Relaxed structures: amorphous In51Ge29W20 oxide

A learned potential made each cell by melting and quenching, and DFT then relaxed it at 0 K.

A cell of the glass, with its volume free (Ge10In18O68W7), relaxed in r2SCAN+rVV10:
103
Lattice="10.9803 0 0 0 10.9803 0 0 0 10.9803" pbc="T T T"
O 6.711 5.248 0.228
W 2.506 3.498 0.379
O 10.39 4.958 0.447
O 2.7 10.346 0.636
O 2.135 5.658 0.733
O 4.529 7.687 0.847
O 8.21 1.802 0.924
In 9.14 9.025 1.128
In 9.784 3.113 1.223
O 7.42 10.198 1.234
O 1.068 2.916 1.264
W 0.375 6.21 1.259
O 7.432 7.56 1.25
W 6.674 1.057 1.407
O 1.367 8.044 1.64
O 3.72 4.061 1.656
W 7.207 5.809 1.879
In 5.896 8.913 1.87
O 9.909 7.241 1.953
O 5.76 2.418 2.133
In 3.638 6.2 2.108
O 4.98 10.742 2.196
O 8.451 4.575 2.281
O 10.604 10.059 2.342
Ge 3.23 10.805 2.257
O 2.858 1.472 2.645
O 5.635 5.553 2.655
O 0.654 5.587 2.915
Ge 0.909 9.052 3.082
O 10.148 2.358 3.199
O 7.359 0.74 3.334
O 2.511 9.713 3.428
In 4.299 2.911 3.485
O 7.772 6.66 3.726
In 9.452 0.19 3.773
In 1.197 2.14 3.766
O 5.595 8.317 3.834
O 3.054 6.789 3.966
O 8.434 9.263 3.986
In 9.785 6.45 4.122
O 2.526 3.722 4.16
O 0.204 8.106 4.414
O 0.48 0.215 4.544
Ge 7.222 8.178 4.554
O 6.106 2.752 4.806
Ge 7.001 1.197 5.032
In 1.832 5.433 5.047
O 3.75 1.601 5.225
O 10.789 5.049 5.246
O 5.362 5.332 5.273
O 8.723 1.372 5.432
In 9.663 3.289 5.379
O 8.003 4.596 5.423
In 4.39 7.327 5.506
O 6.216 10.903 5.849
O 0.503 2.362 5.88
W 6.408 4.196 6.139
O 9.339 7.39 6.06
O 6.521 7.815 6.162
Ge 10.776 8.433 6.307
Ge 0.439 0.611 6.362
O 1.594 8.41 6.49
O 10.245 10.126 6.496
O 3.111 5.98 6.617
O 2.202 0.187 6.675
O 4.188 8.975 6.931
W 3.68 1.905 6.965
O 4.764 3.325 7.033
O 7.161 2.615 7.143
Ge 2.583 9.554 7.365
O 9.448 3.41 7.542
O 2.295 2.744 7.704
In 7.795 7.173 7.708
In 6.006 9.97 7.662
O 6.603 5.172 7.759
O 4.533 0.679 8.065
O 10.913 0.97 8.085
O 0.596 5.467 8.061
O 10.627 8.227 8.164
O 7.806 9.176 8.275
In 0.322 3.108 8.452
In 2.695 5.57 8.578
In 9.575 10.282 8.641
W 8.204 2.58 8.729
O 8.056 0.817 8.892
Ge 10.549 6.6 8.911
O 2.301 10.035 9.039
O 8.894 6.149 9.084
O 5.883 6.87 9.307
Ge 5.967 5.022 9.547
O 2.958 7.467 9.52
O 6.86 3.4 9.635
O 4.253 4.693 9.74
O 5.139 9.446 9.676
O 1.667 4.068 9.832
O 9.669 2.841 9.942
Ge 4.591 7.819 10.037
In 3.943 0.172 10.083
O 0.295 7.151 10.442
O 10.292 9.77 10.536
In 1.324 9.01 10.589
O 3.202 2.027 10.674
O 5.776 0.915 10.848

A cell of the glass, with its volume free (Ge10In18O68W7), relaxed in r2SCAN+rVV10:
103
Lattice="11.2917 0 0 0 11.2917 0 0 0 11.2917" pbc="T T T"
O 4.671 0.732 0
O 7.245 7.899 0.036
O 10.991 2.77 0.062
O 2.383 2.875 0.277
In 4.159 4.178 0.372
O 7.327 1.942 0.452
O 5.845 5.442 0.711
In 2.638 0.766 0.824
O 11.114 10.409 0.783
W 0.974 8.791 0.94
In 7.429 3.97 1.098
O 10.466 8.123 1.124
O 8.23 10.553 1.123
Ge 5.853 1.293 1.198
O 2.286 9.993 1.319
O 0.807 4.857 1.539
In 10.405 6.165 1.678
O 5.329 2.941 1.773
In 7.938 8.633 1.833
O 9.401 4.331 1.935
O 1.521 7.57 2.13
O 1.001 1.112 2.29
Ge 11.092 11.134 2.369
O 3.47 4.418 2.462
O 6.208 0.394 2.619
O 3.627 1.272 2.634
O 8.477 6.813 2.744
O 6.052 8.642 2.861
O 9.627 0.208 3.163
Ge 4.093 2.914 3.219
O 7.442 3.504 3.312
In 1.647 4.668 3.429
In 7.78 1.222 3.555
O 0.569 10.023 3.646
Ge 9.276 3.942 3.673
O 8.927 8.996 3.726
O 10.869 6.757 3.865
O 3.377 8.47 3.912
In 2.106 0.622 4.063
O 11.137 3.859 4.145
In 1.289 8.055 4.215
W 5.08 8.095 4.233
O 2.504 2.843 4.318
O 5.29 6.318 4.439
O 9.32 2.359 4.505
W 9.136 7.315 4.508
O 5.011 3.275 4.744
O 8.797 5.261 4.77
In 6.592 4.723 4.916
O 1.963 6.033 4.952
In 9.823 10.572 5.128
O 7.753 11.253 5.147
O 3.776 0.237 5.184
O 0.29 0.841 5.232
Ge 11.059 2.511 5.355
O 7.636 7.267 5.531
O 5.492 8.972 5.733
O 10.061 8.423 5.868
In 3.336 3.357 6.201
O 1.729 8.123 6.288
O 1.173 3.216 6.51
In 6.916 10.309 6.698
O 10.096 2.92 6.791
Ge 3.89 0.355 6.878
O 3.436 5.272 6.913
W 2.008 6.422 6.855
O 6.701 4.925 6.967
O 9.258 10.877 7.231
O 0.423 5.651 7.338
O 2.447 10.794 7.48
O 3.867 1.96 7.611
In 7.104 6.863 7.578
Ge 0.085 3.867 7.822
O 5.284 11.079 7.76
O 7.51 8.801 7.884
In 9.615 8.803 8.009
In 9.166 1.547 8.115
O 0.165 1.19 8.278
O 7.203 2.188 8.328
O 2.628 7.12 8.494
O 9.115 6.713 8.567
O 0.221 9.562 8.627
W 1.127 11.077 8.695
O 9.869 3.988 8.811
In 6.628 4.131 8.905
O 5.974 6.21 9.244
O 1.145 3.871 9.262
In 5.553 1.279 9.354
Ge 9.489 5.437 9.714
O 6.939 10.983 9.833
O 5.13 3.258 10.009
O 9.266 9.358 10.027
O 9.498 0.895 10.099
O 1.911 0.103 10.244
Ge 2.917 7.005 10.208
O 8.022 4.815 10.481
O 1.551 8.08 10.663
W 8.5 10.81 10.656
O 10.831 5.602 10.836
O 2.657 5.423 10.854
Ge 5.971 6.852 10.903
O 4.371 7.678 10.887
W 0.911 3.936 11.136

A cell of the glass, with its volume free (Ge10In16O65W7), relaxed in r2SCAN+rVV10:
98
Lattice="11.1337 0 0 0 11.1337 0 0 0 11.1337" pbc="T T T"
O 5.615 6.337 0.174
O 5.705 2.795 0.316
O 8.277 4.205 0.273
O 5.552 8.971 0.641
In 2.339 4.514 1.301
In 8.714 5.994 1.3
O 2.462 6.654 1.291
Ge 1.025 7.745 1.321
O 0.686 9.68 1.258
O 2.656 2.231 1.356
O 6.047 0.279 1.5
O 10.723 6.701 1.502
Ge 5.477 6.321 1.876
O 3.457 10.704 1.859
In 8.151 0.001 1.976
O 9.093 1.756 2.115
O 4.437 4.892 2.337
O 7.087 6.296 2.522
O 9.445 9.56 2.523
W 2.901 1.02 2.714
O 9.47 4.578 2.751
In 5.112 9.654 2.827
O 4.673 7.608 2.901
Ge 8.751 3.048 3.214
O 1.194 7.982 3.18
O 1.581 4.947 3.286
O 1.291 0.663 3.413
O 7.101 9.847 3.374
In 0.26 9.939 3.36
In 2.927 6.572 3.529
In 10.891 5.902 3.565
O 4.017 2.015 3.728
O 7.124 3.038 3.779
In 5.255 3.734 4.035
Ge 8.558 8.95 4.045
O 9.353 7.28 4.07
O 3.752 10.547 4.289
O 9.784 2.67 4.669
O 4.253 5.413 4.853
O 9.823 10.049 4.918
O 3.179 7.434 5.527
O 1.089 9.534 5.474
O 7.714 8.537 5.569
O 10.335 5.095 5.664
Ge 4.073 0.121 5.849
O 6.706 5.865 5.826
In 8.681 6.639 5.999
O 5.743 0.223 6.247
O 5.31 3.103 6.159
W 5.066 6.463 6.198
W 10.116 3.354 6.33
Ge 2.392 8.723 6.345
O 3.025 1.404 6.427
Ge 10.632 9.464 6.398
O 5.364 8.159 6.717
O 0.139 2.052 6.766
O 10.135 7.911 6.931
O 8.501 3.184 7.004
O 3.424 10.007 7.015
In 6.83 9.664 7.103
Ge 3.88 2.805 7.176
In 6.735 1.901 7.379
O 7.955 0.25 7.535
O 2.57 3.832 7.569
O 10.649 10.663 7.62
O 4.591 5.659 7.67
O 1.435 8.362 7.74
O 8.588 6.152 8.04
O 11.017 4.048 8.221
In 0.826 0.898 8.404
O 4.802 2.13 8.539
O 8.179 8.824 8.531
O 2.206 5.762 8.966
W 9.299 7.43 9.096
O 5.837 9.993 9.14
W 1.372 4.093 9.207
O 11.021 6.762 9.245
Ge 1.618 7.389 9.19
In 3.715 9.793 9.159
In 9.033 10.817 9.185
O 6.243 4.63 9.32
O 3.479 7.787 9.329
O 7.634 2.126 9.418
O 1.901 2.284 9.481
O 1.839 10.555 9.556
In 4.405 5.897 9.765
O 10.186 9.134 9.925
O 10.746 0.48 10.218
W 6.995 3.478 10.412
In 3.859 2.209 10.509
O 3.334 4.218 10.541
O 4.335 0.208 10.604
O 8.541 6.997 10.638
Ge 0.444 10.007 10.612
O 1.362 8.272 10.71
O 0.78 4.324 10.883
W 5.983 10.479 10.999
O 7.837 10.7 10.954

A cell of the glass, with its volume free (Ge10In18O68W7), relaxed in r2SCAN+rVV10:
103
Lattice="11.0842 0 0 0 11.0842 0 0 0 11.0842" pbc="T T T"
O 2.632 7.889 0.066
O 2.742 2.231 0.175
O 3.367 5.028 0.232
O 7.418 2.512 0.343
O 0.723 4.21 0.315
W 3.986 8.965 0.406
In 8.027 4.463 0.464
O 10.932 7.241 0.62
W 1.058 2.518 0.719
In 1.633 6.126 0.844
O 6.269 5.459 1.029
O 7.849 8.889 0.967
O 0.693 9.935 1.124
O 10.003 2.444 1.455
Ge 4.606 5.162 1.47
In 9.593 9.581 1.795
O 4.321 6.882 1.907
In 7.27 7.138 1.884
O 4.23 9.335 2.16
O 8.588 5.4 2.349
O 1.349 2.077 2.459
O 4.676 3.834 2.592
O 1.981 5.132 2.64
O 9.018 0.289 2.669
Ge 1.401 9.502 2.717
O 2.165 7.909 3.089
W 9.292 1.952 3.157
O 7.664 2.677 3.256
In 2.801 3.295 3.341
Ge 4.126 7.861 3.437
O 8.486 8.275 3.388
O 10.906 9.378 3.458
O 10.515 3.569 3.631
O 6.004 7.813 3.617
O 2.292 10.76 3.593
Ge 9.655 5.097 3.662
O 6.608 10.604 3.738
O 10.768 6.382 4.054
In 1.715 5.994 4.489
O 3.881 6.19 4.505
W 7.098 9.176 4.549
In 6.091 2.667 4.607
O 4.106 2.447 4.758
O 9.688 1.575 4.92
In 10.074 8.185 4.902
O 3.86 8.832 4.932
O 1.787 3.883 5.178
O 8.859 4.633 5.178
Ge 2.84 10.213 5.203
O 6.245 4.789 5.403
O 8.691 9.765 5.518
In 10.963 3.174 5.815
O 7.963 7.268 5.83
Ge 4.693 5.563 5.924
O 1.31 9.789 6.034
O 6.704 1.377 6.126
Ge 7.738 5.585 6.134
O 6.177 9.273 6.084
O 3.629 0.26 6.298
O 1.1 1.5 6.396
O 1.76 6.787 6.415
In 2.997 2.548 6.495
O 5.396 6.9 6.808
In 8.573 0.973 6.944
O 10.393 7.704 6.879
O 3.992 4.46 7.039
Ge 0.738 11.042 7.143
O 10.936 4.904 7.17
In 5.536 10.927 7.16
O 9.673 2.728 7.447
In 8.732 8.783 7.52
O 10.157 10.791 7.646
O 7.973 5.024 7.771
W 0.761 6.671 7.925
O 4.466 9.191 8.238
O 7.508 10.425 8.161
Ge 9.576 4.366 8.28
O 2.635 2.739 8.51
W 5.387 7.686 8.478
O 4.973 1.086 8.748
O 7.163 7.843 8.721
O 1.523 10.846 8.732
O 7.629 1.836 8.91
O 0.915 8.162 8.92
O 1.851 5.676 8.96
O 10.238 6.063 9.064
In 3.565 4.457 9.273
O 4.606 6.337 9.296
In 2.993 1.002 9.527
O 9.5 8.638 9.642
W 6.238 1.828 10.042
O 9.351 3.769 9.955
O 5.208 3.31 10.12
In 0.157 9.921 10.065
In 7.535 9.762 10.235
Ge 9.752 7.059 10.431
O 0.334 1.406 10.539
In 9.306 1.753 10.542
O 5.489 8.505 10.573
O 3.413 10.505 10.842
O 6.208 0.251 10.936
O 9.378 10.818 10.872
O 8.257 6.428 10.99
